Relaxed structures: amorphous Zr49Sr30Y15Al6 oxide

A learned potential made each cell by melting and quenching, and DFT then relaxed it at 0 K.

A cell of the glass, with its volume free (Al2O62Sr12Y6Zr19), relaxed in r2SCAN+rVV10:
101
Lattice="11.3215 0 0 0 11.3215 0 0 0 11.3215" pbc="T T T"
Zr 1.963 2.136 0.381
O 8.503 3.816 0.443
Y 4.223 6.258 0.485
O 11.226 6.841 0.467
O 3.781 4.075 0.698
Al 8.273 10.858 0.709
Y 7.947 5.909 0.764
O 5.852 2.264 0.898
O 4.082 8.647 0.884
O 0.329 1.2 0.963
O 3.091 0.442 1.183
O 1.344 9.548 1.248
O 6.843 9.966 1.216
O 8.411 1.14 1.347
Y 1.181 5.168 1.437
O 6.22 7.306 1.368
Zr 10.892 8.576 1.52
O 9.433 10.023 1.794
Zr 7.502 2.929 1.919
O 9.125 7.347 1.976
Sr 5.231 0.274 2.1
O 2.105 2.997 2.302
O 3.133 5.904 2.525
O 5.977 4.366 2.668
Zr 3.955 3.854 2.79
Sr 1.337 0.26 2.869
O 8.534 4.955 2.876
Y 7.439 8.589 2.874
O 0.187 7.757 3.172
O 0.083 5.08 3.381
Sr 4.23 8.122 3.362
Sr 9.279 0.256 3.747
O 4.37 2.079 3.705
Zr 9.937 6.477 3.737
O 7.949 2.302 3.788
O 5.961 9.885 3.944
O 6.322 6.981 4.202
Zr 7.006 5.144 4.304
Sr 10.089 3.368 4.477
O 8.93 8.134 4.514
O 0.131 10.168 4.802
O 2.991 0.162 4.861
O 3.342 4.267 4.855
O 0.803 1.963 4.989
Sr 1.775 6.246 4.99
Zr 2.848 2.256 5.223
O 8.844 5.316 5.389
O 2.98 8.47 5.43
Sr 5.59 0.459 5.466
O 8.573 10.294 5.629
O 6.173 4.195 5.797
O 10.895 6.893 5.754
Zr 1.855 10.07 5.817
Zr 10.194 8.874 6.036
O 9.651 1.498 6.177
Sr 6.851 8.406 6.154
O 4.402 2.324 6.615
Zr 4.419 4.641 6.791
Al 8.895 0.111 6.905
Zr 0.161 2.005 7.046
O 2.051 2.813 7.228
O 10.777 3.941 7.152
O 5.548 6.503 7.242
O 1.581 0.205 7.311
O 2.872 5.796 7.261
Zr 9.796 5.781 7.256
O 0.754 9.063 7.301
O 8.966 7.768 7.359
O 7.332 0.581 7.468
Sr 7.24 2.994 7.567
O 4.625 10.803 7.611
O 9.916 10.318 7.818
Sr 3.697 8.065 7.929
O 8.147 5.182 8.347
Y 3.364 1.259 8.367
O 5.298 4.276 8.629
O 6.64 9.059 8.664
O 10.99 1.203 8.846
O 11.16 6.334 8.75
Zr 0.541 10.549 8.878
Zr 6.15 11.039 8.934
Sr 1.57 4.479 8.954
Zr 6.41 6.079 9.038
O 5.621 1.671 9.348
Y 8.828 8.88 9.26
O 2.088 9.014 9.65
O 4.939 7.305 9.947
O 1.986 0.261 10.039
O 3.174 2.718 9.979
Zr 0.778 7.446 10.077
O 10.816 9.157 10.267
O 8.023 10.72 10.295
O 7.671 7.354 10.395
O 4.879 10.406 10.5
Zr 5.089 3.229 10.597
O 2.252 6.23 10.742
Sr 10.035 2.202 10.912
O 6.078 5.067 10.903
Zr 5.954 8.704 11.083
O 0.722 3.69 11.174
Zr 2.863 10.1 11.312

A cell of the glass, with its volume free (Al2O61Sr11Y6Zr19), relaxed in r2SCAN+rVV10:
99
Lattice="11.2267 0 0 0 11.2267 0 0 0 11.2267" pbc="T T T"
O 7.925 2.715 0.031
O 6.661 9.839 0.148
Y 0.39 3.356 0.404
O 0.283 9.668 0.507
O 2.953 3.348 0.585
Zr 2.002 8.408 0.723
Sr 6.152 7.397 0.77
Sr 9.322 8.621 0.804
Sr 5.516 3.03 0.858
O 3.131 6.56 0.945
Sr 4.469 10.921 0.86
Sr 8.082 0.485 0.959
Zr 8.445 4.423 1.073
O 8.443 6.467 1.58
O 2.392 10.096 1.924
O 0.953 1.824 2.041
Zr 0.506 11.123 2.061
O 1.256 4.663 2.255
O 6.518 1.145 2.546
O 9.877 3.714 2.508
O 7.045 4.096 2.521
Zr 2.612 2.918 2.639
O 1.331 7.804 2.642
O 9.688 11.036 2.594
O 3.886 1.458 2.693
O 7.483 8.919 2.696
Zr 2.702 6.153 2.877
O 3.974 4.543 3.064
O 9.887 8.281 3.178
O 4.736 10.086 3.228
O 6.192 6.663 3.328
Zr 8.331 6.766 3.594
O 3.808 7.69 3.718
Sr 8.284 2.353 3.875
Zr 2.75 9.629 3.945
O 0.854 10.627 3.928
Zr 0.015 4.386 3.951
Zr 5.27 0.774 4.076
Zr 5.845 8.615 4.076
Zr 8.843 9.858 4.128
Zr 5.765 4.722 4.174
O 10.148 6.078 4.428
Zr 0.209 7.718 4.43
O 1.561 3.073 4.484
O 1.464 5.935 4.623
O 5.687 2.731 4.653
O 6.955 10.703 4.709
O 7.742 5.103 4.973
O 7.741 8.097 5.057
O 3.231 11.168 5.164
O 1.779 8.572 5.457
O 9.248 0.215 5.603
O 10.2 3.555 5.598
O 10.286 9.031 5.581
Sr 1.066 1.09 5.722
O 5.037 5.209 5.943
O 5.003 8.793 5.924
Sr 3.387 6.888 6.202
O 5.439 0.68 6.383
O 7.644 2.475 6.585
Zr 8.527 4.192 6.624
Zr 7.367 0.406 6.667
Sr 4.973 2.993 7.076
Sr 6.773 7.626 7.2
Zr 10.011 10.171 7.191
Y 3.95 10.497 7.168
O 8.081 9.74 7.427
Sr 0.597 4.238 7.59
O 2.993 1.348 7.895
O 10.578 0.766 7.975
O 10.633 6.496 8.006
O 7.21 5.305 8.088
O 2.215 5.929 8.134
O 2.955 8.619 8.217
O 9.523 3.898 8.384
O 0.213 9.43 8.397
Zr 1.051 7.567 8.495
O 7.345 0.668 8.687
O 5.474 9.478 8.661
Y 8.986 2 9.397
O 4.644 4.104 9.403
Al 5.961 5.288 9.403
Y 9.051 5.908 9.447
Al 4.267 8.414 9.38
O 4.949 6.778 9.506
Zr 7.386 9.881 9.554
O 1.557 3.613 9.69
O 8.041 7.9 9.698
Zr 3.081 1.996 9.872
Y 0.187 11.089 9.934
Y 2.921 5.323 10.207
O 9.191 10.577 10.189
O 1.192 7.248 10.421
O 4.816 1.411 10.495
O 2.066 0.576 10.742
O 6.972 5.266 10.847
O 10.528 1.624 10.906
O 10.054 4.834 11.05
O 3.714 8.879 10.972

A cell of the glass, with its volume free (Al3O62Sr12Y5Zr19), relaxed in r2SCAN+rVV10:
101
Lattice="11.2907 0 0 0 11.2907 0 0 0 11.2907" pbc="T T T"
Sr 0.304 5.953 0.238
Zr 6.057 2.992 0.251
O 8.18 2.897 0.387
O 5.005 4.631 0.511
O 7.306 7.547 0.465
Al 3.816 1.088 0.612
O 10.019 7.969 0.69
O 2.131 1.306 0.898
O 4.124 10.691 0.885
O 1.425 3.885 1.023
Sr 6.341 9.769 1.082
O 1.766 9.26 1.418
O 9.03 10.576 1.678
O 10.314 2.177 1.816
O 4.773 1.882 1.895
O 4.384 7.604 1.952
O 9.765 5.182 2.1
Zr 8.64 6.932 2.074
Zr 0.932 2.304 2.165
O 1.522 6.39 2.231
Zr 8.815 3.387 2.341
Sr 3.365 4.683 2.317
Y 10.903 9.411 2.256
O 6.645 3.422 2.397
Zr 2.567 7.904 2.794
Al 6.156 1.739 3.123
O 0.865 0.453 3.24
O 7.239 6.014 3.191
Sr 3.223 11.104 3.159
O 8.043 1.545 3.271
O 7.714 8.782 3.267
O 6.014 11.21 3.309
O 10.117 7.598 3.356
Zr 8.134 10.841 3.497
O 1.63 3.291 3.851
Sr 0.015 5.562 4.107
Sr 5.733 7.722 4.077
O 1.227 9.186 4.185
O 10 10.287 4.202
O 8.625 3.982 4.31
Zr 6.556 4.415 4.338
O 4.76 5.406 4.375
O 3.779 9.073 4.366
O 2.337 6.687 4.645
O 5.9 2.428 4.75
Zr 0.41 11.043 5.052
Y 9.109 8.336 5.154
O 2.438 0.826 5.586
Al 3.508 5.733 5.563
O 7.801 11.017 5.687
Sr 8.508 2.213 5.813
Sr 5.308 0.055 5.868
Zr 1.782 2.835 5.866
Zr 2.477 8.542 5.888
O 10.982 1.439 6.055
O 7.226 7.601 6.111
O 9.772 6.483 6.201
O 0.338 4.192 6.339
O 3.199 4.188 6.341
O 6.788 4.569 6.419
O 3.81 7.052 6.697
O 1.212 10.046 6.708
O 9.825 9.53 6.819
Zr 8.01 5.996 7.126
O 1.082 7.275 7.148
O 3.736 9.801 7.074
Zr 11.177 5.661 7.676
Zr 8.361 10.59 7.683
Zr 2.533 0.009 7.842
O 4.452 1.091 7.897
O 1.696 2.067 7.901
Sr 5.556 8.153 7.943
Sr 5.039 3.702 8.024
O 9.324 4.582 8.043
O 8.908 1.161 8.108
O 6.412 10.454 8.089
Zr 10.954 1.66 8.175
Y 11.268 9.057 8.395
Y 2.696 6.747 8.817
O 7.521 6.928 8.831
O 0.317 0 8.892
O 1.241 5.143 9.132
O 4.69 5.982 9.106
O 10.467 7.118 9.133
O 1.967 8.903 9.257
Zr 5.227 0.037 9.537
O 9.055 9.608 9.469
O 6.799 3.617 9.67
O 3.146 11.139 9.797
O 10.52 2.707 9.853
Zr 8.781 3.936 9.938
Sr 2.004 3.002 10.209
O 5.01 9.152 10.221
Zr 8.828 7.667 10.256
O 4.439 2.042 10.539
O 6.637 0.567 10.874
O 9.083 5.59 10.856
O 3.02 7.229 10.944
Zr 3.004 9.289 10.965
Sr 9.156 0.664 11.065
Y 5.193 6.672 11.13

A cell of the glass, with its volume free (Al2O62Sr12Y6Zr19), relaxed in r2SCAN+rVV10:
101
Lattice="11.4233 0 0 0 11.4233 0 0 0 11.4233" pbc="T T T"
O 6.411 3.842 0.044
O 5.265 1.097 0.181
O 7.879 1.187 0.25
O 3.904 8.667 0.261
O 6.833 9.652 0.496
O 9.503 5.825 0.695
Zr 9.773 1.961 0.76
Zr 1.56 3.061 0.903
Y 10.936 7.567 0.913
O 6.508 6.771 1.03
Zr 11.29 10.819 1.342
Zr 6.414 0.052 1.444
O 1.766 7.351 1.421
Zr 7.256 4.93 1.467
O 0.356 1.501 1.61
O 8.873 3.512 1.821
O 9.888 9.389 1.829
O 1.834 10.497 1.81
O 3.03 2.114 1.999
O 4.713 10.479 2.034
O 0.637 4.5 2.109
Zr 3.188 9.078 2.212
O 9.526 0.671 2.314
Sr 7.718 8.225 2.524
Zr 10.075 5.052 2.811
O 6.158 4.11 3.005
O 11.082 6.814 3.006
O 5.942 1.363 3.067
Zr 4.483 2.899 3.141
Zr 1.834 5.945 3.107
O 8.205 5.877 3.172
O 7.298 10.577 3.174
O 3.206 4.486 3.432
O 3.39 7.386 3.404
Sr 1.886 0.727 3.828
Zr 9.299 10.71 3.79
Sr 8.124 2.432 3.874
O 11.333 10.518 3.991
O 3.462 9.887 4.168
Y 5.386 10.938 4.315
O 10.006 3.985 4.443
O 8.889 8.862 4.695
O 5.968 8.763 4.876
O 4.016 2.127 4.969
O 1.268 5.947 5.013
Sr 11.237 8.128 5.002
O 9.033 0.606 5.195
Sr 6.684 5.341 5.197
Zr 3.906 8.065 5.28
O 0.663 2.393 5.524
Sr 2.62 4.06 5.839
Al 7.509 8.67 5.752
O 4.383 6.235 5.876
O 2.07 8.436 6.198
Sr 11.403 0.125 6.278
Zr 10.53 3.33 6.39
O 5.727 0.025 6.502
O 8.324 3.592 6.481
O 2.447 11.33 6.455
O 7.542 7.116 6.565
Y 3.943 1.273 7.205
O 7.793 9.626 7.24
Sr 7.946 1.206 7.271
O 4.489 8.729 7.296
O 10.234 1.701 7.531
Sr 1.156 6.379 7.488
O 6.141 4.767 7.607
O 10.515 7.935 7.593
Zr 2.583 9.742 7.709
O 11.124 4.491 7.924
O 2.381 2.626 7.97
Al 7.739 4.29 8.038
Y 4.994 6.468 8.033
Zr 5.902 10.151 8.12
Zr 8.574 7.686 8.268
O 3.08 5.298 8.434
O 0.67 10.435 8.438
O 8.556 5.721 8.797
O 3.989 10.903 8.754
O 4.885 2.483 9.043
O 2.036 8.198 9.044
O 6.781 0.18 9.196
O 7.985 2.973 9.184
O 6.601 8.39 9.243
Sr 0.365 1.525 9.286
Zr 0.044 8.744 9.406
Zr 3.235 3.558 9.496
O 9.486 8.394 9.986
Y 10.276 5.032 10.071
O 4.696 6.578 10.199
Zr 6.475 2.18 10.344
O 0.276 6.695 10.264
Sr 8.516 10.497 10.477
O 2.257 2.054 10.653
Y 2.588 6.805 10.802
O 10.475 0.33 11.077
O 11.02 3.197 11.054
Zr 5.742 8.01 11.121
O 2.507 4.596 11.22
O 0.352 9.415 11.279
Sr 3.314 11.371 11.255

A cell of the glass, with its volume free (Al2O61Sr11Y6Zr19), relaxed in r2SCAN+rVV10:
99
Lattice="11.3301 0 0 0 11.3301 0 0 0 11.3301" pbc="T T T"
O 7.932 6.503 0.127
O 0.063 9.088 0.173
O 7.435 10.025 0.25
O 10.104 4.185 0.391
O 6.365 1.348 0.479
O 5.405 7.412 0.47
O 4.527 10.016 0.515
Sr 3.373 4.854 0.697
Al 11.314 5.386 0.935
O 9.544 1.147 1.235
Sr 4.01 0.867 1.433
O 7.325 3.895 1.351
Sr 9.055 8.241 1.351
Zr 6.592 5.894 1.625
Zr 9.133 3.009 1.773
O 1.277 4.524 1.765
Sr 11.173 10.771 1.886
Y 7.475 0.133 1.984
O 10.455 6.364 2.076
Zr 5.089 8.739 2.114
O 3.306 7.985 2.276
O 4.982 5.147 2.622
O 6.908 7.706 2.594
O 1.569 0.89 2.755
O 5.673 10.642 2.88
O 9.048 10.203 3.022
O 4.609 2.439 3.088
O 7.795 2.126 3.203
Y 1.113 2.965 3.329
O 10.344 3.628 3.272
Zr 6.261 3.53 3.389
O 7.466 5.311 3.59
Zr 10.457 5.862 3.994
Sr 3.415 6.325 4.242
O 9.203 7.424 4.278
O 5.107 8.43 4.335
O 0.226 9.802 4.31
O 3.648 0.233 4.609
O 0.826 6.617 4.635
Zr 7.011 7.151 4.683
Zr 1.589 11.272 4.693
Zr 9.503 9.442 4.847
O 2.514 3.545 4.882
Zr 5.477 10.401 4.94
Zr 4.031 2.259 5.113
O 0.543 1.47 5.346
O 5.699 3.364 5.282
Sr 8.914 1.718 5.388
O 6.529 0.64 5.473
O 7.356 9.092 5.556
O 5.507 6.291 5.661
O 10.225 4.82 5.793
Y 1.111 8.117 6.29
O 9.356 10.805 6.258
O 1.955 10.25 6.438
O 10.257 8.274 6.624
O 7.915 6.67 6.66
O 3.022 7.22 6.79
O 4.765 10.092 6.865
O 4.002 1.701 7.055
Sr 0.553 3.405 7.077
Sr 6.35 4.604 7.206
Zr 9.794 6.237 7.185
Y 5.048 7.874 7.174
O 7.816 2.588 7.3
Y 6.171 1.046 7.61
Sr 11.315 11.192 7.735
Y 8.346 9.117 7.831
O 0.618 6.45 7.85
Zr 3.158 10.423 8.217
O 10.319 1.852 8.313
Al 8.995 2.935 8.525
O 2.524 3.957 8.469
O 9.815 4.525 8.466
Zr 2.585 5.982 8.505
O 4.746 6.127 8.57
O 1.419 9.098 8.758
O 7.243 10.889 8.81
O 2.098 0.741 8.887
O 5.54 2.817 8.912
O 9.387 7.192 9.036
O 6.576 8.321 9.003
Zr 3.514 2.223 9.1
O 9.954 9.799 9.171
O 4.659 0.232 9.297
O 7.361 5.21 9.3
O 4.107 8.985 9.282
Zr 11.148 8.245 9.702
Zr 6.107 6.574 10.025
O 8.262 2.808 10.14
Zr 5.824 10.03 10.174
Sr 8.967 0.393 10.273
Zr 9.201 5.411 10.252
O 2.474 6.387 10.371
Zr 6.287 3.058 10.787
O 11.026 6.374 10.809
O 3.923 2.648 11.032
O 5.582 4.94 11.241
Sr 2.646 8.544 11.298

A cell of the glass, with its volume free (Al2O62Sr12Y6Zr19), relaxed in r2SCAN+rVV10:
101
Lattice="11.4133 0 0 0 11.4133 0 0 0 11.4133" pbc="T T T"
O 7.736 7.745 0.269
O 8.425 4.471 0.419
O 2.462 7.988 0.527
O 0.138 6.364 0.713
O 4.661 4.236 1.242
Zr 2.827 0.852 1.321
O 0.709 0.989 1.337
Sr 10.012 11.139 1.268
O 4.791 1.286 1.426
O 0.63 3.549 1.431
Zr 3.849 9.196 1.364
Zr 2.725 4.213 1.735
O 4.943 7.589 1.857
O 11.327 9.034 1.927
Y 6.373 3.137 2.021
O 5.759 10.133 2
Zr 1.213 7.381 2.154
Sr 9.931 5.101 2.253
Y 7.075 8.294 2.277
O 7.217 1.146 2.736
O 3.327 10.871 2.724
O 2.559 2.415 2.901
O 8.651 9.913 2.888
O 2.353 5.699 2.978
O 8.823 7.211 3.11
O 2.616 8.592 3.118
Zr 0.406 2.022 3.216
Zr 5.428 0.189 3.345
O 10.353 0.741 3.438
O 7.1 4.52 3.608
Zr 10.119 8.711 3.56
O 11.333 6.942 3.658
O 5.055 2.263 3.862
O 10.807 3.514 3.925
Sr 4.152 6.996 4.224
Y 8.469 0.744 4.37
O 6.341 8.033 4.514
Zr 2.267 10.076 4.552
O 1.456 0.761 4.736
Zr 3.283 1.87 4.9
O 0.21 9.606 4.951
O 6.7 11.005 5.007
Sr 0.641 5.189 5.1
O 3.972 11.364 5.059
Sr 8.314 6.275 5.25
Y 6.036 3.721 5.29
O 9.09 8.968 5.644
O 1.972 3.239 5.685
O 2.885 8.687 5.8
O 7.798 2.31 5.885
Zr 7.011 9.157 5.943
O 4.508 5.346 6.131
O 4.475 2.584 6.446
Al 10.684 9.343 6.458
O 9.984 4.885 6.575
O 7.079 4.893 6.813
Sr 0.43 1.672 6.951
O 1.717 5.522 7.227
O 7.091 7.546 7.208
Zr 3.141 4.038 7.305
O 11.33 7.932 7.268
Zr 8.588 3.57 7.36
O 10.438 10.818 7.398
Sr 6.21 0.947 7.486
Y 2.119 7.683 7.643
O 6.062 9.922 7.656
Zr 5.707 6.101 7.807
O 2.524 2.214 8.282
O 9.781 2.179 8.26
Y 10.829 5.907 8.38
O 4.283 7.628 8.392
O 2.528 10.013 8.648
O 7.086 2.893 8.734
O 4.33 4.787 8.771
Zr 4.529 9.604 8.931
Zr 9.857 0.253 9.187
O 8.981 4.664 9.187
O 7.871 0.149 9.338
O 4.622 0.366 9.36
Zr 2.559 0.533 9.51
O 1.188 6.802 9.535
Sr 7.915 8.964 9.454
O 0.529 0.829 9.618
O 6.54 6.136 9.684
O 9.662 7.229 9.678
O 0.207 4.231 10.069
Sr 4.759 3.036 10.296
Zr 8.363 2.954 10.318
O 9.893 10.152 10.461
Zr 8.291 6.133 10.645
Sr 0.3 8.689 10.695
Al 1.052 5.612 10.812
O 5.129 9.178 10.752
O 9.875 1.731 11.035
Sr 4.466 6.546 11.012
O 2.535 2.099 11.065
Zr 0.412 2.48 11.086
O 2.578 5.033 11.348
Sr 6.283 0.033 11.36
O 6.827 2.374 11.397
O 2.897 10.786 11.385
